Relaxed surfaces of ScAlCO (R-3m)

Miller indices refer to the conventional cell with roughly a = 3.3 Å, c = 30.1 Å. A slab's termination, or an adsorbate's site, needn't be the most stable one. Unless it was free, the lattice is the bulk crystal's, which may come from another functional.

A (01-12) slab with CO added as an adsorbate (Al12C13O13Sc12), relaxed in r2SCAN with the first 28 atoms held:
50
Lattice="6.5387 0 0 0 10.2033 0 0 0 23.3693" pbc="T T F"
Al 0 7.128 6.554
Al 3.269 7.128 6.554
O 0 8.913 6.658
O 3.269 8.913 6.658
C 1.635 6.218 6.97
C 4.904 6.218 6.97
Sc 0 4.469 7.661
Sc 3.269 4.469 7.661
Sc 1.635 9.653 7.687
Sc 4.904 9.653 7.687
C 1.635 3.035 8.328
C 4.904 3.035 8.328
O 0 0.301 8.804
O 3.269 0.301 8.804
Al 1.635 6.523 8.992
Al 4.904 6.523 8.992
Al 0 2.109 9.085
Al 3.269 2.109 9.085
O 1.635 8.358 9.313
O 4.904 8.358 9.313
C 0 5.655 9.743
C 3.269 5.655 9.743
Sc 1.635 4.054 10.435
Sc 4.904 4.054 10.435
Sc 0 9.156 10.435
Sc 3.269 9.156 10.435
C 0 2.453 11.127
C 3.269 2.453 11.127
O 1.638 9.95 11.533
O 4.907 9.975 11.549
Al 3.396 6.042 11.714
Al 6.472 6.052 11.718
Al 1.652 1.559 11.871
Al 4.881 1.59 11.866
O 3.312 7.8 12.052
O 6.507 7.817 12.055
C 4.939 5.059 12.512
C 1.617 5.179 12.468
Sc 6.477 3.555 13.186
Sc 4.909 8.699 13.196
Sc 3.277 3.692 13.327
Sc 1.64 8.526 13.345
C 2.049 5.569 13.751
C 1.638 1.948 13.891
C 4.921 1.946 13.892
O 6.527 9.447 14.217
O 3.302 9.47 14.192
Al 0.018 1.004 14.323
Al 3.273 1.024 14.299
O 1.758 6.737 14.275

A (01-12) slab with CO added as an adsorbate (Al12C13O13Sc12), relaxed in r2SCAN with the first 28 atoms held:
50
Lattice="6.5387 0 0 0 10.2033 0 0 0 23.3693" pbc="T T F"
Al 0 7.128 6.554
Al 3.269 7.128 6.554
O 0 8.913 6.658
O 3.269 8.913 6.658
C 1.635 6.218 6.97
C 4.904 6.218 6.97
Sc 0 4.469 7.661
Sc 3.269 4.469 7.661
Sc 1.635 9.653 7.687
Sc 4.904 9.653 7.687
C 1.635 3.035 8.328
C 4.904 3.035 8.328
O 0 0.301 8.804
O 3.269 0.301 8.804
Al 1.635 6.523 8.992
Al 4.904 6.523 8.992
Al 0 2.109 9.085
Al 3.269 2.109 9.085
O 1.635 8.358 9.313
O 4.904 8.358 9.313
C 0 5.655 9.743
C 3.269 5.655 9.743
Sc 1.635 4.054 10.435
Sc 4.904 4.054 10.435
Sc 0 9.156 10.435
Sc 3.269 9.156 10.435
C 0 2.453 11.127
C 3.269 2.453 11.127
O 4.902 9.935 11.526
O 1.625 9.983 11.536
Al 0.077 6.036 11.721
Al 3.163 6.043 11.704
Al 4.88 1.549 11.867
Al 1.661 1.595 11.867
O 3.188 7.806 12.042
O 0.045 7.801 12.063
C 1.619 5.048 12.519
C 4.922 5.23 12.516
Sc 0.047 3.552 13.188
Sc 1.616 8.741 13.199
Sc 4.882 8.382 13.318
Sc 3.256 3.729 13.412
C 4.66 5.957 13.755
C 1.625 1.885 13.893
C 4.902 1.948 13.88
O 3.284 9.412 14.194
O 6.497 9.402 14.216
Al 3.294 0.979 14.282
Al 6.499 0.968 14.312
O 4.081 5.295 14.705

A (01-12) slab with H2O added as an adsorbate (Al12C12H2O13Sc12), relaxed in r2SCAN with the first 28 atoms held:
51
Lattice="6.5387 0 0 0 10.2033 0 0 0 23.3693" pbc="T T F"
Al 0 7.128 6.554
Al 3.269 7.128 6.554
O 0 8.913 6.658
O 3.269 8.913 6.658
C 1.635 6.218 6.97
C 4.904 6.218 6.97
Sc 0 4.469 7.661
Sc 3.269 4.469 7.661
Sc 1.635 9.653 7.687
Sc 4.904 9.653 7.687
C 1.635 3.035 8.328
C 4.904 3.035 8.328
O 0 0.301 8.804
O 3.269 0.301 8.804
Al 1.635 6.523 8.992
Al 4.904 6.523 8.992
Al 0 2.109 9.085
Al 3.269 2.109 9.085
O 1.635 8.358 9.313
O 4.904 8.358 9.313
C 0 5.655 9.743
C 3.269 5.655 9.743
Sc 1.635 4.054 10.435
Sc 4.904 4.054 10.435
Sc 0 9.156 10.435
Sc 3.269 9.156 10.435
C 0 2.453 11.127
C 3.269 2.453 11.127
O 1.635 9.97 11.499
O 4.904 9.969 11.542
Al 3.317 6.025 11.748
Al 6.492 6.025 11.748
Al 1.635 1.548 11.859
Al 4.904 1.573 11.851
O 3.295 7.799 12.073
O 6.513 7.8 12.072
C 1.635 5.107 12.479
C 4.904 5.051 12.515
Sc 3.312 3.587 13.168
Sc 6.496 3.587 13.168
Sc 4.904 8.687 13.194
Sc 1.634 8.482 13.395
H 1.636 5.419 13.548
C 1.635 1.971 13.889
C 4.904 1.964 13.869
O 3.309 9.489 14.184
O 6.499 9.49 14.184
Al 0.004 1.031 14.295
Al 3.266 1.03 14.295
O 1.629 7.117 14.762
H 1.606 7.269 15.708

A (01-12) slab with H2O added as an adsorbate (Al12C12H2O13Sc12), relaxed in r2SCAN with the first 28 atoms held:
51
Lattice="6.5387 0 0 0 10.2033 0 0 0 23.3693" pbc="T T F"
Al 0 7.128 6.554
Al 3.269 7.128 6.554
O 0 8.913 6.658
O 3.269 8.913 6.658
C 1.635 6.218 6.97
C 4.904 6.218 6.97
Sc 0 4.469 7.661
Sc 3.269 4.469 7.661
Sc 1.635 9.653 7.687
Sc 4.904 9.653 7.687
C 1.635 3.035 8.328
C 4.904 3.035 8.328
O 0 0.301 8.804
O 3.269 0.301 8.804
Al 1.635 6.523 8.992
Al 4.904 6.523 8.992
Al 0 2.109 9.085
Al 3.269 2.109 9.085
O 1.635 8.358 9.313
O 4.904 8.358 9.313
C 0 5.655 9.743
C 3.269 5.655 9.743
Sc 1.635 4.054 10.435
Sc 4.904 4.054 10.435
Sc 0 9.156 10.435
Sc 3.269 9.156 10.435
C 0 2.453 11.127
C 3.269 2.453 11.127
O 1.634 9.956 11.559
O 4.905 9.958 11.559
Al -0.001 5.994 11.787
Al 3.27 5.998 11.787
Al 1.636 1.586 11.884
Al 4.903 1.587 11.885
O 3.271 7.807 12.062
O 6.538 7.804 12.059
C 1.635 5.069 12.542
C 4.905 5.067 12.542
Sc 0.001 3.613 13.191
Sc 3.269 3.633 13.203
Sc 1.63 8.658 13.179
Sc 4.91 8.665 13.18
C 1.629 1.892 13.909
C 4.91 1.888 13.912
O 0.003 9.385 14.209
O 3.268 9.397 14.208
Al 3.267 0.98 14.295
Al 0.004 0.965 14.436
O 6.475 1.279 16.417
H 5.705 1.876 16.374
H 0.712 1.853 16.522

A (01-12) slab with H2O added as an adsorbate (Al12C12H2O13Sc12), relaxed in r2SCAN with the first 28 atoms held:
51
Lattice="6.5387 0 0 0 10.2033 0 0 0 23.3693" pbc="T T F"
Al 0 7.128 6.554
Al 3.269 7.128 6.554
O 0 8.913 6.658
O 3.269 8.913 6.658
C 1.635 6.218 6.97
C 4.904 6.218 6.97
Sc 0 4.469 7.661
Sc 3.269 4.469 7.661
Sc 1.635 9.653 7.687
Sc 4.904 9.653 7.687
C 1.635 3.035 8.328
C 4.904 3.035 8.328
O 0 0.301 8.804
O 3.269 0.301 8.804
Al 1.635 6.523 8.992
Al 4.904 6.523 8.992
Al 0 2.109 9.085
Al 3.269 2.109 9.085
O 1.635 8.358 9.313
O 4.904 8.358 9.313
C 0 5.655 9.743
C 3.269 5.655 9.743
Sc 1.635 4.054 10.435
Sc 4.904 4.054 10.435
Sc 0 9.156 10.435
Sc 3.269 9.156 10.435
C 0 2.453 11.127
C 3.269 2.453 11.127
O 1.637 9.951 11.565
O 4.902 9.951 11.565
Al 0 6.002 11.769
Al 3.269 5.999 11.774
Al 1.624 1.591 11.885
Al 4.915 1.592 11.885
O 0 7.804 12.048
O 3.269 7.803 12.051
C 1.639 5.086 12.539
C 4.9 5.086 12.539
Sc 3.269 3.635 13.188
Sc 1.637 8.629 13.173
Sc 4.902 8.629 13.173
Sc 0 3.727 13.285
C 1.639 1.879 13.921
C 4.9 1.879 13.921
O 0 9.375 14.193
O 3.269 9.377 14.204
Al 0 0.951 14.276
Al 3.269 0.958 14.316
O 6.532 3.961 15.599
H 0.759 3.367 15.686
H 5.769 3.361 15.677
